Relaxed surfaces of NbHf2TiN4 (R-3m)

Miller indices refer to the conventional cell with roughly a = 3.1 Å, c = 30.6 Å. A slab's termination, or an adsorbate's site, needn't be the most stable one. Unless it was free, the lattice is the bulk crystal's, which may come from another functional.

A (01-18) slab (10 Hf, 20 N, 5 Nb and 5 Ti atoms), relaxed in r2SCAN with the first 8 atoms held:
40
Lattice="3.1409 0 0 0 12.5278 0 0 0 23.9458" pbc="T T F"
N 0 9.29 11.942
Hf 1.57 10.859 11.944
N 0 12.413 11.936
Nb 1.57 1.503 11.973
N 0 3.122 12.01
Hf 1.57 4.676 12.002
N 0 6.245 12.004
Ti 1.57 7.767 11.973
N 0 3.031 7.306
Hf 1.57 1.495 7.55
N 0 6.246 7.534
N 0 9.382 7.504
N 0 12.426 7.498
Hf 1.57 7.848 7.637
Nb 1.57 4.55 7.711
Ti 1.57 10.865 7.732
Nb 0 3.165 9.644
N 1.57 1.518 9.653
N 1.57 10.885 9.748
N 1.57 4.734 9.835
Hf 0 6.26 9.784
N 1.57 7.835 9.754
Ti 0 9.371 9.754
Hf 0 12.467 9.757
N 1.57 10.801 14.11
Hf 0 3.068 14.189
N 1.57 4.65 14.197
Ti 0 6.163 14.192
N 1.57 7.7 14.191
Hf 0 9.274 14.162
N 1.57 1.489 14.292
Nb 0 12.369 14.302
Ti 1.57 4.669 16.214
Nb 1.57 10.985 16.235
Hf 1.57 7.686 16.309
Hf 1.57 1.511 16.396
N 0 3.109 16.448
N 0 6.153 16.441
N 0 9.288 16.412
N 0 12.503 16.64

A (0 1 -1 11) slab (24 Hf, 48 N, 12 Nb and 12 Ti atoms), relaxed in r2SCAN with the first 34 atoms held:
96
Lattice="3.1409 0 0 0 28.5521 0 0 0 26.6771" pbc="T T F"
Nb 1.57 10.475 11.392
Nb 0 24.751 11.392
N 0 12.068 11.681
N 1.57 26.345 11.681
Hf 1.57 13.605 11.914
Hf 0 27.881 11.914
N 1.57 0.878 12.159
N 0 15.154 12.159
Ti 0 2.387 12.365
Ti 1.57 16.663 12.365
N 1.57 3.896 12.572
N 0 18.172 12.572
Hf 0 5.446 12.817
Hf 1.57 19.722 12.817
N 1.57 6.982 13.05
N 0 21.258 13.05
Nb 0 8.575 13.339
Nb 1.57 22.851 13.339
N 1.57 10.168 13.627
N 0 24.444 13.627
Hf 0 11.705 13.86
Hf 1.57 25.981 13.86
N 1.57 13.254 14.105
N 0 27.53 14.105
Ti 1.57 0.487 14.312
Ti 0 14.763 14.312
N 0 1.996 14.518
N 1.57 16.272 14.518
Hf 1.57 3.545 14.763
Hf 0 17.821 14.763
N 0 5.082 14.996
N 1.57 19.358 14.996
Nb 1.57 6.675 15.285
Nb 0 20.951 15.285
N 1.57 1.665 7.628
Nb 0 0.163 7.797
N 0 16.123 7.861
Hf 0 3.118 8.113
Hf 1.57 17.433 8.073
N 1.57 4.695 8.255
N 0 19.046 8.271
Ti 0 6.097 8.668
N 1.57 7.652 8.669
Ti 1.57 20.415 8.68
N 0 21.952 8.689
Hf 0 9.208 8.998
N 1.57 10.736 9.001
Hf 1.57 23.522 9.019
N 0 25.032 9.009
Nb 1.57 26.456 9.521
Nb 0 12.164 9.609
N 1.57 13.815 9.7
Hf 0 15.35 9.726
N 0 28.134 9.76
Hf 1.57 1.197 9.94
N 1.57 17.001 10.146
N 0 2.803 10.221
Ti 1.57 4.316 10.455
Ti 0 18.577 10.452
N 0 5.775 10.657
N 1.57 20.051 10.663
Hf 1.57 7.318 10.901
Hf 0 21.602 10.899
N 0 8.881 11.084
N 1.57 23.153 11.103
N 0 8.273 15.574
N 1.57 22.546 15.594
Hf 1.57 9.824 15.778
Hf 0 24.108 15.776
N 0 11.375 16.014
N 1.57 25.651 16.02
Ti 1.57 12.85 16.226
Ti 0 27.111 16.222
N 1.57 0.071 16.456
N 0 14.425 16.531
Hf 0 1.677 16.737
N 1.57 3.292 16.917
Hf 1.57 16.076 16.951
N 0 17.611 16.977
Nb 1.57 19.262 17.068
Nb 0 4.97 17.156
N 1.57 6.394 17.668
Hf 0 7.905 17.658
N 0 20.69 17.676
Hf 1.57 22.218 17.679
N 1.57 9.474 17.988
Ti 0 11.011 17.997
N 0 23.774 18.008
Ti 1.57 25.329 18.009
N 1.57 12.38 18.406
N 0 26.732 18.422
Hf 0 13.994 18.604
Hf 1.57 28.308 18.564
N 1.57 15.303 18.817
Nb 1.57 2.711 18.88
N 0 1.209 19.049

A (01-15) slab (20 Hf, 40 N, 10 Nb and 10 Ti atoms), relaxed in r2SCAN with the first 30 atoms held:
80
Lattice="6.2818 0 0 1.5704 11.1752 0 0 0 27.431" pbc="T T F"
N 3.141 5.167 11.514
N 6.282 5.167 11.514
Hf 1.57 3.646 11.831
Hf 4.711 3.646 11.831
N 3.141 2.108 12.14
N 6.282 2.108 12.14
Ti 1.57 0.622 12.472
Ti 4.711 0.622 12.472
N 1.57 10.311 12.805
N 4.711 10.311 12.805
Hf 3.141 8.773 13.114
Hf 6.282 8.773 13.114
N 1.57 7.252 13.431
N 4.711 7.252 13.431
Nb 3.141 5.658 13.716
Nb 6.282 5.658 13.716
N 1.57 4.064 14
N 4.711 4.064 14
Hf 3.141 2.543 14.317
Hf 6.282 2.543 14.317
N 1.57 1.005 14.626
N 4.711 1.005 14.626
Ti 1.57 10.694 14.959
Ti 4.711 10.694 14.959
N 3.141 9.207 15.291
N 6.282 9.207 15.291
Hf 1.57 7.669 15.6
Hf 4.711 7.669 15.6
N 3.141 6.148 15.917
N 6.282 6.148 15.917
Ti 4.7 2.431 7.818
N 3.248 1.185 7.89
N 6.165 1.203 7.899
Hf 3.135 11.061 8.22
Hf 6.282 10.781 8.272
N 1.629 9.377 8.37
N 4.656 9.363 8.45
N 1.584 6.251 8.845
Nb 3.068 7.857 8.948
N 4.695 6.34 9.007
Nb 6.34 7.841 8.972
Hf 3.129 4.838 9.346
Hf 6.285 4.88 9.364
N 4.715 3.204 9.641
N 1.567 3.261 9.699
Ti 3.108 1.729 10.024
Ti 6.327 1.752 10.003
N 1.572 0.236 10.294
N 4.705 0.21 10.313
Hf 4.707 9.867 10.648
Hf 1.565 9.872 10.652
N 6.276 8.319 11.012
N 3.137 8.398 10.982
Nb 1.645 6.77 11.186
Nb 4.633 6.792 11.24
Nb 1.649 4.524 16.191
Nb 4.637 4.545 16.245
N 3.145 2.917 16.449
N 6.287 2.997 16.419
Hf 1.575 1.448 16.783
Hf 4.716 1.444 16.779
N 1.577 11.105 17.118
N 4.71 11.079 17.137
Ti 3.174 9.586 17.407
Ti 6.236 9.564 17.428
N 4.715 8.054 17.732
N 1.567 8.111 17.79
Hf 6.279 6.435 18.068
Hf 3.152 6.478 18.085
N 1.587 4.976 18.424
Nb 3.214 3.458 18.483
Nb 6.223 3.474 18.459
N 4.698 5.064 18.586
N 1.626 1.953 18.981
N 4.653 1.938 19.061
Hf 3.146 0.254 19.211
Hf 6.281 0.535 19.159
N 3.033 10.131 19.541
N 6.399 10.113 19.532
Ti 1.581 8.885 19.613
